Relaxed structures: In0.1875Ga0.8125Sb/In0.25Al0.25Ga0.5Sb on GaSb(001)

Each layer is strained to the substrate's lattice, and an alloy is one quasirandom cell.

Bulk In0.25Al0.25Ga0.5Sb, strained in its (001) plane (4 Al, 8 Ga, 4 In and 16 Sb atoms), relaxed in r2SCAN+rVV10:
32
Lattice="8.6394 0 0 0 8.6394 0 0 0 12.6743" pbc="T T T"
Ga 4.328 0.017 0.762
In 8.622 0.006 0.778
Ga 4.328 4.305 0.76
Ga 8.63 4.296 0.755
Sb 2.171 4.237 2.267
Sb 6.465 4.317 2.323
Sb 2.263 0.09 2.359
Sb 6.366 8.635 2.42
Ga 2.222 2.19 3.928
Al 6.431 2.182 3.925
In 2.216 6.457 3.941
Al 6.412 6.452 3.93
Sb 0.017 2.16 5.369
Sb 8.548 6.479 5.461
Sb 4.316 2.184 5.569
Sb 4.4 6.462 5.666
Al 4.325 0.026 7.169
In 8.634 0.027 7.154
Ga 4.325 4.298 7.164
In 8.634 4.292 7.15
Sb 2.235 0.001 8.813
Sb 6.402 0.024 8.817
Sb 2.254 4.318 8.779
Sb 6.384 4.303 8.785
Ga 2.202 2.177 10.329
Ga 6.441 2.181 10.325
Ga 2.206 6.461 10.331
Al 6.442 6.467 10.327
Sb 8.63 2.235 11.788
Sb 0.012 6.389 11.814
Sb 4.333 2.161 11.899
Sb 4.315 6.481 11.93

A superlattice of the two layers (6 Al, 32 Ga, 10 In and 48 Sb atoms), relaxed in r2SCAN:
96
Lattice="8.6394 0 0 0 8.6394 0 0 0 37.8008" pbc="T T T"
Ga 4.333 0.028 0.736
In 8.628 0.028 0.781
Ga 4.331 4.299 0.778
Ga 8.627 4.295 0.788
Sb 2.18 4.315 2.306
Sb 6.459 4.292 2.336
Sb 2.274 0.003 2.367
Sb 6.367 0.025 2.398
Ga 2.222 2.174 3.874
Ga 6.423 2.175 3.917
Ga 2.221 6.463 3.866
Ga 6.422 6.463 3.866
Sb 0.013 2.155 5.314
Sb 0.002 6.481 5.292
Sb 4.311 2.171 5.517
Sb 4.321 6.467 5.498
In 0.004 4.324 7.04
In 0.004 8.631 7.043
Ga 4.318 4.323 7.051
Ga 4.318 8.635 7.056
Sb 2.261 4.321 8.674
Sb 6.381 4.319 8.67
Sb 2.246 8.635 8.693
Sb 6.396 8.637 8.689
Ga 2.213 2.17 10.209
Ga 6.428 2.171 10.209
Ga 2.213 6.466 10.209
Ga 6.427 6.466 10.209
Sb 0.001 2.239 11.665
Sb 0.002 6.396 11.659
Sb 4.32 2.147 11.814
Sb 4.318 6.49 11.81
Ga 0.003 4.321 13.289
Ga 4.316 4.322 13.313
In 0.004 8.634 13.307
Ga 4.318 8.635 13.368
Sb 2.164 4.32 14.846
Sb 6.474 4.329 14.831
Sb 2.23 8.636 14.974
Sb 6.41 8.626 14.96
Ga 2.182 2.198 16.439
Ga 6.456 2.198 16.395
Ga 2.182 6.438 16.446
Ga 6.457 6.437 16.445
Sb 8.617 2.24 17.904
Sb 8.639 6.391 17.944
Sb 4.342 2.188 17.975
Sb 4.319 6.452 18.013
Ga 4.332 0.017 19.497
Ga 4.334 4.302 19.548
Ga 8.62 4.297 19.546
In 8.609 0.014 19.569
Sb 2.171 4.239 21.047
Sb 2.273 0.09 21.117
Sb 6.462 4.317 21.119
Sb 6.347 8.637 21.196
Ga 2.23 2.185 22.699
Al 6.429 2.178 22.709
In 2.219 6.463 22.717
Al 6.41 6.457 22.714
Sb 0.021 2.157 24.143
Sb 8.55 6.483 24.24
Sb 4.316 2.183 24.352
Sb 4.399 6.464 24.448
Al 4.324 0.026 25.95
In 8.634 0.03 25.936
Ga 4.323 4.298 25.947
In 8.633 4.291 25.929
Sb 2.238 0.002 27.593
Sb 6.399 0.024 27.597
Sb 2.255 4.318 27.565
Sb 6.38 4.304 27.571
Ga 2.208 2.174 29.115
Ga 6.435 2.178 29.111
Ga 2.21 6.466 29.116
Al 6.437 6.472 29.111
Sb 8.63 2.238 30.563
Sb 0.01 6.395 30.589
Sb 4.333 2.151 30.7
Sb 4.315 6.494 30.728
In 8.62 0.01 32.226
Ga 4.327 4.308 32.216
Ga 8.631 4.301 32.198
Ga 4.325 0.017 32.271
Sb 2.164 4.239 33.715
Sb 2.23 0.091 33.849
Sb 6.472 4.32 33.769
Sb 6.397 8.635 33.91
Ga 2.19 2.21 35.401
Al 6.46 2.202 35.388
In 2.183 6.44 35.412
Al 6.45 6.434 35.399
Sb 0.01 2.255 36.905
Sb 4.32 2.19 36.983
Sb 8.55 6.386 37
Sb 4.404 6.46 37.078
